Relaxed structures from a DFT study of an O vacancy in a stack of monoclinic HfO2(010) between Mo(110) electrodes

They can include metastable forms and reference structures, such as a clean host or a free molecule. Learned potentials proposed many of the starting structures, and made any amorphous part.

A periodic cell (Hf56Mo75O111, net moment 1 μB), relaxed in HSE06:
242
Lattice="10.59 0 0 -1.6816 10.0883 0 0.6864 0.2743 29.7696" pbc="T T T"
Mo 3.652 1.623 0.014
Mo 6.479 2.229 0.016
Mo 9.133 2.878 0.072
Mo 1.233 3.583 0.057
Mo 6.813 7.631 0.05
Mo 1.692 8.894 0.107
Mo 9.008 0.206 0.193
Mo 6.69 5.006 0.181
Mo 1.383 6.326 0.157
Mo 4.963 0.578 2.15
Mo 7.605 1.23 2.177
Mo -0.202 1.913 2.248
Mo 2.466 2.583 2.208
Mo 5.163 3.26 2.164
Mo 7.92 3.956 2.181
Mo -0.031 4.587 2.211
Mo 2.729 5.289 2.168
Mo 5.402 5.933 2.187
Mo 8.159 6.678 2.22
Mo 0.254 7.25 2.214
Mo 3.025 7.978 2.161
Mo 5.709 8.646 2.185
Mo 8.437 9.338 2.219
Mo 0.546 9.986 2.19
Mo 8.868 0.228 4.421
Mo 1.001 0.907 4.394
Mo 3.706 1.586 4.374
Mo 6.425 2.262 4.375
Mo 9.113 2.917 4.408
Mo 1.251 3.595 4.392
Mo 3.955 4.271 4.37
Mo 6.665 4.949 4.399
Mo 9.381 5.599 4.422
Mo 1.499 6.263 4.38
Mo 4.223 6.958 4.38
Mo 6.937 7.628 4.378
Mo -0.947 8.309 4.437
Mo 1.769 8.971 4.357
Mo 4.473 9.647 4.399
Mo 2.966 7.935 6.524
Mo 4.956 0.541 6.563
Mo 7.653 1.243 6.582
Mo 10.359 1.897 6.619
Mo 2.531 2.599 6.568
Mo 5.204 3.257 6.587
Mo 7.908 3.933 6.619
Mo 0.022 4.607 6.599
Mo 2.721 5.273 6.562
Mo 5.469 5.961 6.593
Mo 0.293 7.312 6.59
Mo 5.691 8.631 6.627
Mo 8.412 9.308 6.626
Mo 0.557 10.011 6.601
Mo 8.133 6.607 6.672
Mo 4.026 7.021 8.625
Mo 1.133 0.884 8.675
Mo 6.348 2.241 8.664
Mo 9.177 2.848 8.71
Mo 1.396 3.516 8.718
Mo 9.517 5.579 8.72
Mo 1.803 8.952 8.69
Mo 4.527 9.68 8.744
Mo 8.78 0.188 8.766
Mo 3.818 1.653 8.828
Mo 3.936 4.343 8.777
Mo -0.923 8.289 8.759
Mo 6.463 5.013 8.857
Mo 1.413 6.161 8.888
Mo 7.032 7.617 8.864
O 3.496 8.521 10.237
O 0.426 9.194 10.326
O 6.809 3.49 10.351
O 9.404 4.2 10.354
O 9.055 1.475 10.49
O 6.748 6.245 10.625
O 3.568 1.47 10.823
O 1.466 6.458 10.932
Hf 0.025 2.655 11.249
Hf 5.096 7.388 11.174
Hf -0.277 7.399 11.331
Hf 5.217 2.571 11.366
Hf 2.674 4.938 11.565
Hf 7.911 4.758 11.695
Hf 2.099 9.758 11.686
Hf 7.425 9.922 11.756
O 5.507 0.775 12.287
O 0.23 0.857 12.272
O 4.419 5.899 12.319
O 9.64 5.872 12.422
O 1.333 3.559 12.609
O 5.998 8.537 12.654
O 3.967 3.493 12.81
O 6.595 3.493 12.844
O 0.708 8.487 12.818
O 8.623 8.513 12.798
O 9.264 3.426 12.854
O 3.299 8.489 12.959
O 8.107 0.851 13.21
O 2.851 0.803 13.261
O 7.123 5.902 13.25
O 1.93 5.838 13.369
Hf 4.674 9.846 13.843
Hf -0.578 9.876 13.835
Hf 0.139 4.868 13.869
Hf 5.379 4.887 13.878
Hf 2.743 2.568 14.268
Hf 8.023 2.593 14.308
Hf 1.994 7.612 14.335
Hf 7.279 7.627 14.29
O 6.285 1.518 14.931
O 0.985 1.556 14.889
O 0.15 6.595 14.97
O 5.445 6.628 14.957
O 8.691 9.016 15.338
O 1.518 3.95 15.428
O 4.167 3.974 15.358
O 9.461 3.987 15.369
O 0.736 9.012 15.448
O 3.405 9.027 15.429
O 6.051 9.009 15.402
O 6.802 3.975 15.464
O 3.645 1.561 15.828
O 8.944 1.558 15.833
O 8.109 6.597 15.841
O 2.842 6.589 15.896
Hf 0.118 2.59 16.449
Hf 5.406 2.564 16.437
Hf -0.701 7.635 16.467
Hf 4.59 7.625 16.497
Hf 2.822 4.831 16.912
Hf 8.123 4.845 16.906
Hf 2.01 9.886 16.899
Hf 7.308 9.899 16.874
O 10.745 0.839 17.527
O 5.439 0.848 17.569
O 4.57 5.893 17.647
O 9.843 5.9 17.593
O 1.406 3.46 17.949
O 4.062 3.443 18.028
O 6.701 3.436 17.955
O 9.347 3.455 18.021
O 0.582 8.505 17.957
O 5.876 8.491 17.96
O 8.524 8.512 18.015
O 3.225 8.512 18.066
O 2.801 0.84 18.436
O 8.092 0.806 18.438
O 1.92 5.887 18.421
O 7.173 5.883 18.456
Hf 5.494 4.748 19.035
Hf 0.19 4.85 19.072
Hf -0.631 9.906 19.059
Hf 4.64 9.885 19.068
Hf 2.774 2.582 19.512
Hf 8.096 2.563 19.509
Hf 1.935 7.627 19.511
Hf 7.291 7.65 19.457
O 1.034 1.554 20.139
O 6.344 1.523 20.18
O 0.196 6.59 20.174
O 9.505 3.957 20.532
O 8.66 9.015 20.517
O 1.579 3.981 20.632
O 4.234 3.975 20.551
O 6.861 3.966 20.616
O 0.715 9.016 20.634
O 3.362 9.032 20.572
O 5.989 8.827 20.651
O 8.988 1.514 20.999
O 2.927 6.57 20.976
O 8.083 6.585 21.005
O 3.673 1.574 21.052
Hf 0.15 2.598 21.677
Hf 5.457 2.587 21.688
Hf -0.726 7.641 21.679
Hf 4.529 7.68 21.79
Hf 2.887 4.845 22.117
Hf 8.143 4.845 22.109
Hf 1.99 9.905 22.106
Hf 7.296 9.875 22.103
O 10.745 0.815 22.705
O 4.693 5.872 22.699
O 9.903 5.872 22.711
O 5.447 0.843 22.763
O 9.392 3.433 23.144
O 1.477 3.487 23.136
O 6.759 3.455 23.136
O 0.55 8.528 23.151
O 3.203 8.493 23.219
O 5.832 8.525 23.216
O 8.48 8.48 23.176
O 4.119 3.486 23.262
O 8.106 0.811 23.614
O 2.024 5.919 23.64
O 2.874 0.806 23.68
O 7.292 5.885 23.68
Hf 0.227 4.88 24.246
Hf 5.559 4.832 24.323
Hf -0.693 9.911 24.277
Hf 4.61 9.933 24.319
Hf 2.872 2.572 24.721
Hf 8.194 2.564 24.695
Hf 1.859 7.655 24.746
Hf 7.2 7.659 24.729
O 1.104 1.608 25.194
O 0.129 6.642 25.269
O 6.451 1.52 25.398
O 5.427 6.597 25.364
O 9.547 4.006 25.58
O 8.55 9.058 25.654
O 6.949 3.907 25.796
O 4.323 4.026 25.845
O 3.262 9.04 25.761
O 1.647 3.937 25.903
O 0.585 8.992 25.891
O 5.892 8.989 25.925
O 9.259 1.494 26.119
O 3.908 1.653 26.245
O 2.73 6.634 26.319
O 8.021 6.685 26.316
Hf 4.459 7.655 26.84
Hf 0.374 2.567 26.933
Hf 9.747 7.698 26.911
Hf 5.698 2.585 27.044
Hf 2.981 4.845 27.248
Hf 8.313 4.839 27.2
Hf 6.982 10.085 27.279
Hf 1.563 10.154 27.292
O 1.512 1.02 27.633
O 10.054 5.84 27.655
O 9.377 3.28 27.939
O 7.196 1.329 27.956
O 4.548 5.989 28.085
O 6.676 4.096 28.315
O 8.515 9.086 28.346
O 4.962 0.327 28.441
Mo 10.062 6.037 29.637
Mo 5.02 9.994 29.59
Mo 1.719 1.289 29.662
Mo 4.572 4.491 29.698
Mo -0.296 8.56 29.716
Mo 4.999 7.293 29.755
